Relaxed structures from a DFT study of O at the Σ3 (111)[1-10] symmetric tilt grain boundary (coherent twin) in fcc Al

They can include metastable forms and reference structures, such as a clean host or a free molecule. Learned potentials proposed many of the starting structures, and made any amorphous part.

A bicrystal and its third vector (Al144O), relaxed in r2SCAN:
145
Lattice="8.4739 4.8924 0 -8.4739 4.8924 0 -0.0001 0 27.8078" pbc="T T T"
Al -2.112 1.227 0.004
Al 0.714 1.228 0.004
Al -6.347 3.673 0.004
Al -3.522 3.673 0.002
Al -0.699 3.675 0.004
Al 2.126 3.675 0.004
Al 4.95 3.673 0.002
Al -4.934 6.12 0.004
Al -2.111 6.12 0.004
Al 0.714 6.121 0.002
Al 3.538 6.12 0.004
Al -0.699 8.566 0.004
Al -0.702 0.41 2.326
Al -4.936 2.859 2.324
Al -2.111 2.859 2.323
Al 0.714 2.863 2.326
Al 3.539 2.859 2.323
Al -6.344 5.302 2.326
Al -3.524 5.305 2.324
Al -0.698 5.304 2.324
Al 2.126 5.304 2.324
Al 4.951 5.305 2.324
Al -2.111 7.752 2.324
Al 0.714 7.751 2.323
Al -3.524 2.043 4.628
Al -0.7 2.045 4.635
Al 2.129 2.045 4.635
Al -7.76 4.487 4.635
Al -4.935 4.489 4.631
Al -2.11 4.491 4.628
Al 0.714 4.49 4.631
Al 3.539 4.491 4.628
Al 6.363 4.489 4.631
Al -3.522 6.935 4.628
Al -0.7 6.935 4.628
Al 2.128 6.935 4.628
Al -2.112 1.23 6.945
Al -6.348 3.671 6.945
Al -3.529 3.678 6.937
Al -0.701 3.675 6.945
Al 2.13 3.675 6.945
Al 4.957 3.678 6.937
Al -4.933 6.123 6.945
Al -2.11 6.121 6.941
Al 0.715 6.114 6.937
Al 3.539 6.121 6.941
Al -0.697 8.564 6.945
Al 0.715 1.228 6.951
Al -2.13 2.871 9.241
Al 3.56 2.871 9.241
Al 0.715 7.729 9.241
Al -4.939 2.856 9.256
Al 0.715 2.874 9.256
Al -6.334 5.298 9.256
Al -3.522 5.312 9.256
Al -0.703 5.303 9.256
Al 2.133 5.303 9.256
Al 4.952 5.312 9.256
Al 7.763 5.298 9.255
Al -2.105 7.749 9.256
Al -0.807 2.107 11.542
Al 2.237 2.107 11.543
Al 0.715 9.256 11.542
Al -3.549 2.055 11.583
Al -4.928 4.487 11.572
Al -2.133 4.509 11.583
Al 0.715 4.497 11.572
Al 3.563 4.509 11.583
Al 6.359 4.487 11.572
Al -3.494 6.948 11.583
Al -0.702 6.907 11.583
Al 2.132 6.907 11.583
O 0.715 1.229 12.186
Al -6.333 3.658 13.929
Al -3.525 3.677 13.924
Al -0.705 3.696 13.929
Al 2.136 3.696 13.929
Al 4.955 3.677 13.923
Al -4.912 6.118 13.929
Al -2.109 6.121 13.905
Al 0.715 6.118 13.924
Al 3.54 6.121 13.905
Al 6.343 6.118 13.928
Al -0.711 8.551 13.928
Al 0.716 1.229 14.055
Al -3.516 2.043 16.246
Al -2.106 4.486 16.246
Al 3.536 4.486 16.246
Al -3.528 6.936 16.246
Al -0.695 6.942 16.246
Al 2.125 6.942 16.246
Al -0.707 2.05 16.277
Al 2.137 2.05 16.277
Al -7.759 4.479 16.277
Al -4.925 4.485 16.251
Al 0.715 4.5 16.251
Al 6.356 4.485 16.251
Al -0.703 0.41 18.569
Al -4.937 2.858 18.56
Al -2.114 2.861 18.568
Al 0.715 2.865 18.569
Al 3.543 2.861 18.568
Al -6.342 5.302 18.569
Al -3.522 5.308 18.56
Al -0.7 5.304 18.56
Al 2.129 5.304 18.56
Al 4.952 5.308 18.56
Al 0.715 7.747 18.568
Al -2.108 7.751 18.56
Al -2.114 1.227 20.874
Al 0.714 1.228 20.871
Al -6.345 3.672 20.874
Al -3.523 3.675 20.877
Al -0.699 3.678 20.874
Al 2.127 3.678 20.874
Al 4.952 3.675 20.877
Al -4.932 6.119 20.874
Al -2.11 6.121 20.875
Al 0.714 6.12 20.877
Al 3.539 6.12 20.875
Al -0.701 8.565 20.874
Al -3.523 2.045 23.185
Al -0.699 2.043 23.183
Al 2.127 2.043 23.183
Al -7.76 4.489 23.183
Al -4.935 4.489 23.185
Al -2.112 4.488 23.185
Al 0.714 4.49 23.185
Al 3.54 4.488 23.185
Al 6.363 4.489 23.185
Al -3.523 6.937 23.185
Al -0.697 6.935 23.185
Al 2.125 6.935 23.185
Al -0.696 0.414 25.494
Al -4.938 2.861 25.49
Al -2.109 2.857 25.493
Al 0.714 2.855 25.494
Al 3.536 2.857 25.493
Al -6.35 5.306 25.494
Al -3.526 5.305 25.49
Al -0.698 5.302 25.49
Al 2.125 5.302 25.49
Al 4.954 5.305 25.49
Al -2.109 7.753 25.49
Al 0.714 7.753 25.493

A bicrystal and its third vector (Al144), relaxed in r2SCAN:
144
Lattice="8.4739 4.8924 0 -8.4739 4.8924 0 0 0 27.7721" pbc="T T T"
Al -2.118 1.223 0
Al 0.706 1.223 0
Al -6.355 3.669 0
Al -3.531 3.669 0
Al -0.706 3.669 0
Al 2.118 3.669 0
Al 4.943 3.669 0
Al -4.943 6.116 0
Al -2.118 6.116 0
Al 0.706 6.116 0
Al 3.531 6.116 0
Al -0.706 8.562 0
Al -0.706 0.408 2.321
Al -4.943 2.854 2.321
Al -2.118 2.854 2.321
Al 0.706 2.854 2.321
Al 3.531 2.854 2.321
Al -6.355 5.3 2.321
Al -3.531 5.3 2.321
Al -0.706 5.3 2.321
Al 2.118 5.3 2.321
Al 4.943 5.3 2.321
Al -2.118 7.746 2.321
Al 0.706 7.746 2.321
Al -3.531 2.039 4.631
Al -0.706 2.039 4.631
Al 2.118 2.039 4.631
Al -7.768 4.485 4.631
Al -4.943 4.485 4.631
Al -2.118 4.485 4.631
Al 0.706 4.485 4.631
Al 3.531 4.485 4.631
Al 6.355 4.485 4.631
Al -3.531 6.931 4.631
Al -0.706 6.931 4.631
Al 2.118 6.931 4.631
Al -2.118 1.223 6.943
Al 0.706 1.223 6.943
Al -6.355 3.669 6.943
Al -3.531 3.669 6.943
Al -0.706 3.669 6.943
Al 2.118 3.669 6.943
Al 4.943 3.669 6.943
Al -4.943 6.116 6.943
Al -2.118 6.116 6.943
Al 0.706 6.116 6.943
Al 3.531 6.116 6.943
Al -0.706 8.562 6.943
Al -0.706 0.408 9.255
Al -4.943 2.854 9.255
Al -2.118 2.854 9.255
Al 0.706 2.854 9.255
Al 3.531 2.854 9.255
Al -6.355 5.3 9.255
Al -3.531 5.3 9.255
Al -0.706 5.3 9.255
Al 2.118 5.3 9.255
Al 4.943 5.3 9.255
Al -2.118 7.746 9.255
Al 0.706 7.746 9.255
Al -3.531 2.039 11.565
Al -0.706 2.039 11.565
Al 2.118 2.039 11.565
Al -7.768 4.485 11.565
Al -4.943 4.485 11.565
Al -2.118 4.485 11.565
Al 0.706 4.485 11.565
Al 3.531 4.485 11.565
Al 6.355 4.485 11.565
Al -3.531 6.931 11.565
Al -0.706 6.931 11.565
Al 2.118 6.931 11.565
Al -2.118 1.223 13.886
Al 0.706 1.223 13.886
Al -6.355 3.669 13.886
Al -3.531 3.669 13.886
Al -0.706 3.669 13.886
Al 2.118 3.669 13.886
Al 4.943 3.669 13.886
Al -4.943 6.116 13.886
Al -2.118 6.116 13.886
Al 0.706 6.116 13.886
Al 3.531 6.116 13.886
Al -0.706 8.562 13.886
Al -3.531 2.039 16.207
Al -0.706 2.039 16.207
Al 2.118 2.039 16.207
Al -7.768 4.485 16.207
Al -4.943 4.485 16.207
Al -2.118 4.485 16.207
Al 0.706 4.485 16.207
Al 3.531 4.485 16.207
Al 6.355 4.485 16.207
Al -3.531 6.931 16.207
Al -0.706 6.931 16.207
Al 2.118 6.931 16.207
Al -0.706 0.408 18.517
Al -4.943 2.854 18.517
Al -2.118 2.854 18.517
Al 0.706 2.854 18.517
Al 3.531 2.854 18.517
Al -6.355 5.3 18.517
Al -3.531 5.3 18.517
Al -0.706 5.3 18.517
Al 2.118 5.3 18.517
Al 4.943 5.3 18.517
Al -2.118 7.746 18.517
Al 0.706 7.746 18.517
Al -2.118 1.223 20.829
Al 0.706 1.223 20.829
Al -6.355 3.669 20.829
Al -3.531 3.669 20.829
Al -0.706 3.669 20.829
Al 2.118 3.669 20.829
Al 4.943 3.669 20.829
Al -4.943 6.116 20.829
Al -2.118 6.116 20.829
Al 0.706 6.116 20.829
Al 3.531 6.116 20.829
Al -0.706 8.562 20.829
Al -3.531 2.039 23.141
Al -0.706 2.039 23.141
Al 2.118 2.039 23.141
Al -7.768 4.485 23.141
Al -4.943 4.485 23.141
Al -2.118 4.485 23.141
Al 0.706 4.485 23.141
Al 3.531 4.485 23.141
Al 6.355 4.485 23.141
Al -3.531 6.931 23.141
Al -0.706 6.931 23.141
Al 2.118 6.931 23.141
Al -0.706 0.408 25.451
Al -4.943 2.854 25.451
Al -2.118 2.854 25.451
Al 0.706 2.854 25.451
Al 3.531 2.854 25.451
Al -6.355 5.3 25.451
Al -3.531 5.3 25.451
Al -0.706 5.3 25.451
Al 2.118 5.3 25.451
Al 4.943 5.3 25.451
Al -2.118 7.746 25.451
Al 0.706 7.746 25.451

A bicrystal and its third vector (Al60O), relaxed in r2SCAN:
61
Lattice="4.237 2.4462 -0.0039 -5.6493 4.8924 0.0018 -0.0187 -0.0113 27.8412" pbc="T T T"
Al 2.105 3.665 -0.005
Al -2.135 2.847 2.313
Al 3.515 2.846 2.309
Al 0.691 2.85 2.313
Al -3.543 5.292 2.315
Al -0.722 5.293 2.309
Al -0.727 2.029 4.613
Al 2.105 2.033 4.61
Al -4.963 4.474 4.613
Al -2.133 4.476 4.614
Al 0.69 4.479 4.61
Al 0.694 1.217 6.918
Al -3.551 3.661 6.921
Al -0.725 3.658 6.917
Al 2.104 3.657 6.92
Al -2.137 6.111 6.92
Al -2.141 2.851 9.217
Al 0.694 2.863 9.226
Al 3.525 2.851 9.211
Al -3.53 5.285 9.228
Al -0.72 5.283 9.213
Al -0.797 2.107 11.534
Al 2.206 2.088 11.499
Al -4.929 4.37 11.533
Al -2.133 4.466 11.569
Al 0.683 4.48 11.565
O 0.716 1.227 12.209
Al -3.526 3.663 13.957
Al -0.708 3.674 13.953
Al 2.106 3.69 13.973
Al -2.105 6.092 13.973
Al 0.718 1.228 14.086
Al -0.724 2.037 16.319
Al 2.121 2.039 16.324
Al -4.952 4.468 16.319
Al -2.114 4.481 16.299
Al 0.706 4.489 16.295
Al -2.134 2.849 18.612
Al 3.523 2.849 18.613
Al 0.696 2.853 18.61
Al -3.536 5.291 18.612
Al -0.718 5.289 18.608
Al 0.684 1.21 20.915
Al -3.551 3.655 20.92
Al -0.729 3.659 20.916
Al 2.097 3.66 20.915
Al -2.137 6.102 20.915
Al -0.736 2.024 23.225
Al 2.091 2.023 23.219
Al -4.971 4.467 23.225
Al -2.146 4.47 23.225
Al 0.679 4.469 23.222
Al -2.157 2.832 25.524
Al 0.667 2.829 25.523
Al 3.489 2.831 25.523
Al -3.572 5.281 25.525
Al -0.745 5.28 25.52
Al 0.673 1.206 27.837
Al -3.562 3.651 27.837
Al -0.739 3.654 27.833
Al -2.15 6.098 27.837

A bicrystal and its third vector (Al60), relaxed in r2SCAN:
60
Lattice="4.237 2.4462 0 -5.6493 4.8924 0 0 0 27.7503" pbc="T T T"
Al 0.684 1.21 0
Al -3.553 3.656 0
Al -0.729 3.656 0
Al 2.096 3.656 0
Al -2.141 6.102 0
Al -2.133 2.845 2.322
Al 0.691 2.845 2.322
Al 3.516 2.845 2.322
Al -3.546 5.292 2.322
Al -0.721 5.292 2.322
Al -0.712 2.035 4.627
Al 2.112 2.035 4.627
Al -4.949 4.481 4.627
Al -2.125 4.481 4.627
Al 0.7 4.481 4.627
Al 0.706 1.223 6.938
Al -3.531 3.669 6.938
Al -0.706 3.669 6.938
Al 2.118 3.669 6.938
Al -2.118 6.116 6.938
Al -2.112 2.857 9.248
Al 0.712 2.857 9.248
Al 3.537 2.857 9.248
Al -3.525 5.304 9.248
Al -0.7 5.304 9.248
Al -0.691 2.047 11.553
Al 2.133 2.047 11.553
Al -4.928 4.493 11.553
Al -2.104 4.493 11.553
Al 0.721 4.493 11.553
Al 0.729 1.236 13.875
Al -3.508 3.682 13.875
Al -0.684 3.682 13.875
Al 2.141 3.682 13.875
Al -2.096 6.129 13.875
Al -0.691 2.047 16.197
Al 2.133 2.047 16.197
Al -4.928 4.493 16.197
Al -2.104 4.493 16.197
Al 0.721 4.493 16.197
Al -2.112 2.857 18.503
Al 0.712 2.857 18.503
Al 3.537 2.857 18.503
Al -3.525 5.304 18.503
Al -0.7 5.304 18.503
Al 0.706 1.223 20.813
Al -3.531 3.669 20.813
Al -0.706 3.669 20.813
Al 2.118 3.669 20.813
Al -2.118 6.116 20.813
Al -0.712 2.035 23.123
Al 2.112 2.035 23.123
Al -4.949 4.481 23.123
Al -2.125 4.481 23.123
Al 0.7 4.481 23.123
Al -2.133 2.845 25.429
Al 0.691 2.845 25.429
Al 3.516 2.845 25.429
Al -3.546 5.292 25.429
Al -0.721 5.292 25.429

A bicrystal and its third vector (Al24O), relaxed in r2SCAN:
25
Lattice="2.8246 0 0 0 4.8924 0.0071 0 0.0404 28.1492" pbc="T T T"
Al 2.123 0.423 2.299
Al 0.71 2.874 2.303
Al 2.123 2.068 4.599
Al 0.71 4.51 4.592
Al 0.71 1.256 6.915
Al 2.123 3.716 6.904
Al 2.123 0.447 9.23
Al 0.71 2.88 9.181
Al 2.123 2.22 11.528
Al 0.711 4.496 11.462
O 0.711 1.26 12.358
Al 0.711 1.239 14.288
Al 2.123 3.71 14.304
Al 2.123 2.072 16.614
Al 0.711 4.507 16.625
Al 2.123 0.438 18.918
Al 0.71 2.892 18.912
Al 0.71 1.273 21.216
Al 2.123 3.721 21.22
Al 2.123 2.105 23.522
Al 0.71 4.547 23.519
Al 2.122 0.484 25.816
Al 0.71 2.938 25.82
Al 0.71 1.275 28.134
Al 2.122 3.72 28.13

A bicrystal and its third vector (Al24), relaxed in r2SCAN:
{"group": "Cmcm", "cell": {"a": 2.825, "b": 4.892, "c": 27.749}, "sites": [["Al", "4b", 0, 0.5, 0], ["Al", "4c", 0, 0.4949, 0.25], ["Al", "8f", 0, 0.1633, 0.1663], ["Al", "8f", 0, 0.1681, 0.5832]]}
